Relaxed structures: amorphous Zr32Si28La22Hf18 oxide

A learned potential made each cell by melting and quenching, and DFT then relaxed it at 0 K.

A cell of the glass, with its volume free (Hf6La8O66Si10Zr11), relaxed in r2SCAN+rVV10:
101
Lattice="10.9895 0 0 0 10.9895 0 0 0 10.9895" pbc="T T T"
O 8.694 5.195 0.139
Zr 9.576 7.099 0.137
O 4.035 7.836 0.094
O 10.596 3.186 0.282
O 4.515 0.302 0.63
O 8.194 2.732 0.842
O 2.298 9.619 0.835
O 7.668 0.054 0.891
Zr 5.937 7.597 1.003
O 1.931 3.114 1.218
O 2.955 5.395 1.344
O 0.384 0.31 1.356
Hf 9.512 1.263 1.446
Hf 6.086 1.545 1.36
O 5.612 3.511 1.391
O 10.794 5.994 1.406
O 10.758 8.629 1.437
O 7.948 7.22 1.574
La 1.923 7.429 1.749
Zr 9.636 4.337 1.76
La 2.61 0.668 1.987
Si 2.563 4.176 2.302
O 5.142 6.426 2.499
O 7.655 4.698 2.738
O 5.624 8.821 2.66
O 10.047 2.646 2.83
O 7.337 1.629 2.959
O 9.351 0.013 3.079
O 4.866 0.969 3.119
O 3.763 3.422 3.073
Zr 5.623 4.613 3.168
Zr 10.302 9.31 3.228
La 7.021 10.363 3.647
O 1.771 4.749 3.672
Hf 8.215 6.548 3.673
O 8.543 8.525 3.669
O 3.006 8.161 3.759
O 9.779 5.146 3.887
O 1.166 10.116 3.867
O 0.364 7.571 4.183
O 2.231 1.416 4.346
Zr 4.972 7.693 4.316
La 8.46 2.715 4.588
Hf 4.233 2.015 4.742
O 4.212 5.596 4.705
O 6.571 6.258 4.664
O 5.908 3.262 4.777
Si 1.251 0.322 4.98
Si 2.786 4.932 5.049
Zr 1.842 8.43 5.345
O 5.965 9.135 5.329
O 10.806 1.014 5.424
Zr 10.836 5.864 5.416
O 10.055 9.549 5.639
O 9.103 6.961 5.657
O 8.196 0.519 5.802
O 3.131 3.56 5.845
O 1.884 6.079 5.802
Si 9.682 0.062 6.205
O 4.357 0.757 6.188
O 3.663 7.995 6.202
O 1.782 10.415 6.239
O 8.322 4.284 6.404
Si 9.486 8.26 6.597
La 5.903 4.472 6.876
O 0.051 7.692 7.021
O 10.922 4.945 7.262
La 6.189 10.439 7.269
O 8.325 8.872 7.448
O 6.332 2.04 7.609
O 10.06 0.203 7.775
Si 3.956 7.624 7.762
O 4.945 6.364 7.944
La 2.535 1.131 7.959
Hf 9.087 4.404 8.194
O 4.465 9.006 8.439
O 2.587 7.064 8.489
O 9.226 2.489 8.689
Hf 0.648 6.428 8.678
O 4.418 3.369 8.817
Si 5.42 2.065 8.933
O 7.215 4.536 8.869
O 4.585 0.625 8.981
Si 9.248 0.925 9.007
O 9.678 6.232 9.138
O 7.818 0.09 9.227
O 2.032 10.357 9.464
O 1.643 2.245 9.724
O 1.343 4.854 9.976
La 3.835 5.44 10.003
O 0.478 7.817 10.172
O 6.241 2.176 10.322
O 10.05 0.559 10.355
Zr 3.905 9.797 10.352
O 9.007 9.073 10.552
O 6.308 9.236 10.566
Si 7.716 10.052 10.557
Si 1.093 3.365 10.706
Zr 0.462 9.926 10.764
Zr 7.027 4.138 10.859
O 5.896 5.831 10.955

A cell of the glass, with its volume free (Hf6La8O66Si10Zr11), relaxed in r2SCAN+rVV10:
101
Lattice="11.1264 0 0 0 11.1264 0 0 0 11.1264" pbc="T T T"
O 9.27 0.114 0.089
O 6.459 2.634 0.122
La 1.014 5.44 0.345
Si 5.512 1.362 0.449
O 7.779 6.786 0.428
O 3.174 5.036 0.624
O 9.781 5.232 0.603
O 4.18 7.755 0.586
Zr 7.602 4.213 0.858
Si 8.797 7.93 1.007
O 1.271 10.674 1.044
O 8.876 2.469 1.074
Zr 5.799 9.115 1.102
O 6.231 0.095 1.173
O 5.757 4.906 1.157
Zr 2.367 8.918 1.223
O 4.303 1.919 1.363
O 7.875 9.187 1.494
Zr 4.358 6.017 1.91
O 4.012 9.831 2.117
O 9.703 7.499 2.282
La 8.44 0.341 2.43
O 2.282 7.005 2.426
O 0.379 4.441 2.66
O 5.524 7.647 2.734
O 8.127 4.811 2.793
O 1.093 1.622 3.023
Hf 9.974 5.631 2.983
O 1.231 9.053 3.069
O 6.945 2.083 3.328
La 4.589 1.138 3.518
O 3.926 5.288 3.737
O 10.199 10.511 3.734
Si 1.511 7.592 3.775
Zr 4.393 8.807 3.913
Hf 1.015 10.982 3.932
O 5.846 10.241 3.991
Zr 0.254 2.994 4.186
O 9.49 1.96 4.395
Zr 7.736 3.54 4.352
O 0.176 6.857 4.351
O 3.004 10.518 4.535
O 9.781 4.511 4.731
O 5.992 4.193 4.929
O 2.61 7.866 4.943
O 3.588 2.951 4.965
Si 4.384 4.395 4.975
O 7.956 11.107 5.209
O 0.911 1.299 5.51
La 9.644 9.117 5.466
Si 8.816 1.251 5.731
O 1.157 3.867 5.84
O 4.772 8.788 5.865
O 0.756 9.874 5.869
O 4.872 0.787 6.092
Zr 6.155 10.362 6.083
O 8.939 6.889 6.219
O 7.981 2.536 6.317
O 4.107 5.084 6.435
Hf 2.841 9.476 6.453
Hf 2.371 2.351 6.554
La 10.905 5.559 6.69
O 7.458 8.86 6.744
O 9.735 0.65 6.881
O 6.366 6.347 7.001
Si 7.672 7.294 7.162
O 2.484 0.273 7.289
Zr 0.388 0.03 7.514
Si 5.266 5.272 7.575
O 6.596 0.193 7.935
O 4.306 9.839 7.943
O 5.993 3.869 7.984
O 1.877 8.435 7.98
O 10.221 9.417 7.977
O 0.777 2.088 8.103
O 3.612 2.533 8.09
O 9.282 4.655 8.059
Hf 4.569 0.692 8.165
Zr 7.892 3.299 8.33
O 8.024 7.416 8.735
O 4.527 5.779 8.92
O 10.932 6.49 9.043
Hf 0.306 8.422 9.325
La 8.026 10.095 9.343
La 4.048 8.068 9.413
O 8.572 1.804 9.462
Si 1.066 2.511 9.648
O 0.718 10.602 9.553
O 1.669 3.988 9.749
Zr 9.043 6.1 9.899
O 7.696 4.571 9.994
O 4.957 1.064 10.079
O 2.162 1.493 10.348
La 4.226 3.68 10.259
O 6.085 9.134 10.281
O 10.864 2.35 10.554
O 3.075 10.035 10.588
Si 1.824 11.066 10.698
O 1.522 7.782 10.843
O 9.723 8.222 10.765
Si 9.411 1.685 10.871

A cell of the glass, with its volume free (Hf7La8O66Si9Zr11), relaxed in r2SCAN+rVV10:
101
Lattice="11.1152 0 0 0 11.1152 0 0 0 11.1152" pbc="T T T"
O 9.96 2.576 0.093
O 1.635 3.912 0.12
O 8.829 5.627 0.276
O 2.935 6.575 0.349
La 3.04 10.816 0.343
La 6.235 1.227 0.376
O 7.996 10.427 0.552
Si 2.857 3.073 0.878
Hf 9.964 7.012 1.169
O 5.831 9.271 1.312
La 4.975 7.161 1.516
Zr 0.027 1.759 1.58
O 6.729 3.428 1.576
O 10.819 4.815 1.569
Zr 1.671 5.505 1.649
O 4.646 0.794 1.784
O 2.122 1.901 1.811
O 8.282 8.171 1.831
Si 7.32 9.491 1.771
O 3.396 4.187 1.926
O 0.736 7.492 2.028
O 2.865 9.2 2.017
O 10.404 0.079 2.158
Si 1.974 8.191 2.875
O 7.808 1.553 2.98
Si 7.212 3.06 3.14
O 9.569 6.457 3.103
O 2.89 6.829 3.191
O 7.413 10.028 3.323
O 10.54 2.455 3.412
O 1.232 4.801 3.543
O 6.345 7.144 3.466
O 8.298 4.136 3.606
La 3.888 1.852 3.664
Zr 10.233 4.536 3.721
Zr 9.316 0.344 3.837
Hf 8.266 7.798 3.96
O 5.979 3.137 4.22
O 9.7 9.275 4.184
O 1.452 8.829 4.294
O 4.561 5.357 4.806
Zr 2.556 5.284 5.011
O 4.625 9.138 4.976
O 2.829 3.287 5.154
Hf 5.391 7.204 5.206
O 5.135 0.789 5.266
Hf 6.356 10.365 5.296
O 10.524 0.475 5.455
O 0.694 6.472 5.516
O 9.277 6.991 5.55
Hf 10.852 8.32 5.535
O 8.076 0.225 5.603
O 2.677 0.335 5.648
O 7.091 8.434 5.657
O 10.516 4.225 5.814
Zr 2.78 9.444 5.94
Hf 5.701 4.06 6.109
O 6.645 5.894 6.136
La 0.967 2.109 6.234
O 3.366 7.168 6.233
Si 0.176 5.391 6.671
O 1.12 8.858 6.918
O 1.648 4.73 6.997
Hf 4.204 0.822 7.115
O 7.395 3.615 7.095
O 9.639 9.057 7.171
Zr 9.378 11.083 7.154
O 4.89 2.675 7.343
O 6.077 10.677 7.313
La 8.073 6.972 7.488
O 4.427 5.164 7.578
Si 3.996 6.711 7.688
O 3.663 9.941 7.71
O 0.111 0.505 7.831
O 5.334 7.631 7.804
O 10.546 6.169 7.884
O 2.572 1.678 7.991
O 8.903 1.798 8.29
Si 7.948 3.098 8.495
La 3.05 3.647 8.844
O 2.848 6.878 8.85
Zr 5.437 9.507 8.883
O 0.29 3.277 8.99
La 0.18 8.264 8.991
O 8.715 4.376 9.25
O 7.414 9.02 9.402
Zr 10.793 1.411 9.538
O 9.464 10.705 9.465
O 6.839 2.869 9.723
O 4.974 0.011 9.943
Si 2.976 7.679 10.296
Si 8.608 9.646 10.323
Zr 10.554 4.501 10.432
O 4.398 8.422 10.379
O 1.876 8.852 10.352
O 0.221 6.35 10.729
O 9.62 8.447 10.747
O 0.867 0.732 10.945
O 3.844 2.501 10.87
O 5.886 5.823 10.928
Zr 7.227 4.522 11.011

A cell of the glass, with its volume free (Hf6La6O63Si10Zr11), relaxed in r2SCAN+rVV10:
96
Lattice="10.833 0 0 0 10.833 0 0 0 10.833" pbc="T T T"
Si 6.513 8.631 0.014
Si 9.69 1.743 0.175
Si 5.978 5.724 0.234
O 1.515 4.756 0.344
O 0.24 7.964 0.51
O 2.381 9.939 0.527
O 7.176 9.967 0.624
O 6.751 4.406 0.685
O 4.955 8.424 0.664
O 9.94 3.203 0.833
O 2.872 7.056 0.806
O 9.331 0.784 1.407
La 4.039 0.791 1.544
O 1.726 1.739 1.471
O 10.166 5.547 1.745
O 5.109 5.97 1.653
Si 4.207 7.328 1.713
O 5.984 1.977 1.754
La 0.204 9.938 1.807
Zr 1.014 6.65 1.924
Zr 7.517 0.623 2.371
Hf 6.296 3.821 2.553
O 6.929 7.796 2.741
O 7.991 2.723 2.89
Zr 9.598 3.962 3.005
O 8.795 9.698 2.957
Si 1.638 2.007 3.092
O 4.051 8.072 3.098
O 5.798 10.563 3.082
O 7.712 5.207 3.17
O 2.269 5.648 3.221
O 0.662 8.061 3.275
O 0.586 3.172 3.372
O 3.225 2.152 3.538
Si 7.658 6.741 3.71
O 1.155 0.574 3.776
Zr 5.702 8.871 4.064
O 5.066 4.32 4.202
O 9.12 7.059 4.291
O 8.38 0.759 4.386
Si 8.703 9.999 4.534
Si 2.3 5.446 4.805
O 9.384 3.759 4.997
O 6.571 6.856 4.975
O 6.16 2.247 5.305
Hf 4.2 2.72 5.285
Hf 10.747 7.693 5.257
O 7.488 9.288 5.328
O 10.133 9.757 5.255
O 2.446 3.943 5.412
O 0.847 5.906 5.453
O 3.403 6.415 5.566
Zr 8.096 2.278 5.743
O 4.623 9.318 5.678
Zr 1.015 0.03 5.849
Zr 5.34 5.595 6.036
O 1.603 8.774 5.979
O 2.907 1.099 6.207
O 10.638 1.584 6.456
La 0.279 3.933 6.836
Zr 3.465 8.234 6.779
O 4.606 3.95 6.91
O 9.791 7.53 7.038
O 8.088 0.883 7.208
O 7.1 5.397 7.201
O 5.111 7.145 7.304
La 7.483 7.907 7.342
O 8.791 3.405 7.457
Si 3.34 0.844 7.792
O 0.605 10.422 7.806
O 4.768 1.58 8.02
O 3.439 10.065 8.036
Hf 9.853 0.774 8.29
Si 7.761 4.348 8.277
O 2.261 1.584 8.713
O 2.681 4.268 8.745
O 2.73 7.737 8.83
O 9.014 9.846 8.815
O 6.584 3.425 8.915
La 0.075 8.425 8.922
Hf 4.58 3.483 8.962
La 6.697 0.511 9.153
O 0.094 3.439 9.219
O 0.589 6.098 9.156
O 6.207 8.929 9.259
O 8.593 5.232 9.361
O 8.598 1.688 9.831
Hf 2.517 5.904 9.804
O 4.801 5.465 9.932
Zr 3.598 9.308 10.035
O 4.694 0.07 10.327
O 0.142 1.046 10.26
Zr 1.737 2.671 10.343
Zr 10.264 4.935 10.438
O 3.776 2.713 10.66
O 6.953 7.033 10.826

A cell of the glass, with its volume free (Hf6La8O64Si9Zr11), relaxed in r2SCAN+rVV10:
98
Lattice="10.8871 0 0 0 10.8871 0 0 0 10.8871" pbc="T T T"
O 7.429 5.42 0.363
Zr 1.178 6.813 0.366
La 5.587 10.143 0.352
Hf 1.04 3.197 0.469
La 6.2 3.343 0.641
Hf 9.413 5.055 0.623
La 1.506 10.473 0.716
Hf 9.24 1.339 0.781
O 3.136 6.296 0.841
O 5.371 7.43 0.811
O 9.471 7.147 0.888
O 3.046 3.345 0.98
O 7.685 8.984 1.198
O 0.502 5.003 1.313
O 3.7 0.322 1.474
O 10.026 10.305 1.487
Zr 7.254 7.042 1.646
O 7.623 0.534 1.669
O 0.35 1.75 1.655
O 8.71 3.228 1.799
O 1.846 8.155 2.006
Hf 3.97 7.322 2.426
Si 3.424 3.481 2.575
O 5.014 3.69 2.716
O 8.648 5.581 2.707
O 4.76 9.14 2.768
Si 3.489 0.494 3.023
Hf 8.664 10.018 2.97
O 5.794 6.618 3.092
O 2.904 2.057 3.292
O 2.56 4.619 3.346
Si 9.039 3.006 3.394
O 8.423 7.943 3.468
O 2.198 10.483 3.517
O 9.218 1.352 3.592
O 10.459 3.645 3.902
Si 9.253 6.583 3.852
Zr 1.189 8.508 3.926
O 10.876 6.727 3.992
O 10.491 9.75 3.996
O 4.661 0.511 4.117
La 0.561 1.268 4.18
O 2.995 7.34 4.278
O 7.831 3.306 4.389
O 7.351 10.379 4.42
La 6.224 4.959 4.564
Zr 5.573 9.585 4.595
Zr 1.173 4.714 4.804
O 8.722 5.878 5.227
O 1.61 3.012 5.575
La 7.241 1.494 5.776
O 5.472 3.002 5.821
O 4.385 5.336 5.849
O 5.217 8.079 5.834
O 1.582 8.792 5.965
La 3.645 1.679 6.14
O 0.697 0.465 6.435
Zr 3.474 7.09 6.364
O 5.508 10.747 6.365
O 1.641 5.875 6.469
Si 8.859 5.405 6.809
O 7.58 8.531 6.778
Si 0.713 9.79 6.906
O 7.33 4.973 7.129
O 10.088 9.281 7.082
O 10.093 4.373 7.15
O 9.471 6.762 7.515
Zr 5.289 4.374 7.62
Si 8.922 8.304 7.62
O 3.71 8.955 7.652
Zr 5.909 9.161 7.739
O 8.479 1.339 7.792
O 3.604 3.267 7.792
O 4.542 6.331 8.003
O 6.216 2.499 8.228
O 3.434 0.641 8.346
Zr 0.816 5.377 8.366
O 1.372 9.9 8.402
La 10.693 1.712 8.479
Si 2.987 9.976 8.681
Si 7.213 1.406 8.873
O 6.562 10.782 8.977
O 8.566 8.597 9.152
O 1.514 3.795 9.323
O 2.176 6.601 9.389
O 5.571 8.273 9.451
Zr 3.496 2.39 9.609
O 4.899 4.569 9.839
O 10.548 5.828 9.913
Zr 4.349 6.624 9.995
O 9.933 0.225 10.072
O 1.721 1.522 10.22
O 3.294 9.608 10.216
O 7.758 1.937 10.304
O 10.05 3.164 10.546
O 5.017 1.661 10.578
O 0.485 8.588 10.603
Hf 9.452 8.995 10.84

A cell of the glass, with its volume free (Hf6La8O66Si10Zr11), relaxed in r2SCAN+rVV10:
101
Lattice="11.1343 0 0 0 11.1343 0 0 0 11.1343" pbc="T T T"
Zr 0.785 1.072 0.204
Zr 6.53 5.121 0.295
O 8.303 4.027 0.383
O 11.096 10.217 0.469
La 5.063 10.292 0.482
O 3.699 8.463 0.765
O 4.148 2.184 1.141
O 4.907 5.668 1.238
O 7.194 9.518 1.255
O 2.15 5.977 1.407
O 1.389 2.36 1.457
O 7.785 6.28 1.535
O 1.342 8.671 1.848
Hf 0.391 6.87 1.983
O 6.296 1.022 2.15
Zr 3.908 7.03 2.156
O 9.294 11.099 2.286
Zr 8.832 4.591 2.432
O 10.78 5.058 2.361
O 9.85 8.034 2.355
Si 4.788 1.569 2.471
Zr 7.68 8.039 2.455
O 6.763 4.018 2.583
O 3.847 0.231 2.713
Zr 10.869 9.883 2.668
O 5.694 7.772 2.947
O 9.37 2.741 3.077
O 1.139 0.194 3.172
Hf 8.052 1.24 3.197
La 0.84 3.187 3.44
O 4.788 2.632 3.657
Si 2.609 10.954 3.723
Si 6.079 3.606 3.996
O 2.677 9.376 4.031
O 0.871 7.194 4.094
O 8.958 5.421 4.345
O 3.473 7.014 4.331
O 8.09 7.871 4.457
O 2.587 4.145 4.55
O 7.956 11.037 4.631
O 7.212 2.683 4.744
Si 2.202 7.955 4.742
O 10.564 9.249 4.654
O 5.475 4.815 4.895
O 2.861 0.724 5.05
Zr 9.946 7.211 5.081
O 5.407 0.275 5.153
La 5.928 7.248 5.323
O 11.033 2.628 5.538
Si 6.812 10.823 5.736
Si 4.163 0.913 5.999
Zr 3.684 4.396 6.039
La 9.092 3.812 6.085
O 11.025 5.458 6.086
O 1.944 8.424 6.293
O 6.657 9.35 6.307
O 4.346 2.48 6.377
La 10.995 9.922 6.815
O 2.525 5.999 6.9
O 7.239 0.689 6.994
O 9.888 0.944 7.123
O 7.331 6.284 7.101
O 9.983 7.742 7.065
Si 1.068 5.247 7.178
O 1.535 0.306 7.309
O 1.799 3.763 7.277
Zr 0.542 2.132 7.375
O 4.255 0.255 7.472
O 4.819 7.621 7.462
O 5.298 4.567 7.722
Si 8.577 0.541 7.956
Hf 2.999 7.772 8.006
O 10.279 3.357 8.138
Si 6.68 5.29 8.204
La 5.915 2.282 8.372
O 8.86 10.151 8.372
O 7.723 4.038 8.475
O 0.574 5.813 8.626
La 6.891 8.513 8.55
Hf 2.783 0.243 8.914
Zr 10.429 7.467 9.149
O 0.599 8.949 9.062
O 8.171 1.494 9.189
O 3.212 9.424 9.159
O 1.253 1.587 9.434
O 6.514 6.116 9.634
O 4.083 1.623 9.772
O 2.575 7.013 9.833
O 6.4 10.31 9.889
Zr 9.468 3.232 10.028
O 8.804 8.077 9.993
O 2.983 3.954 10.516
O 5.621 3.462 10.554
Hf 1.584 5.348 10.597
O 11.035 4.277 10.661
Si 4.118 2.889 10.83
Hf 1.803 8.859 10.915
La 8.765 10.499 10.911
O 9.97 1.554 11.009
O 2.425 10.854 10.981
O 0.268 7.115 11.054
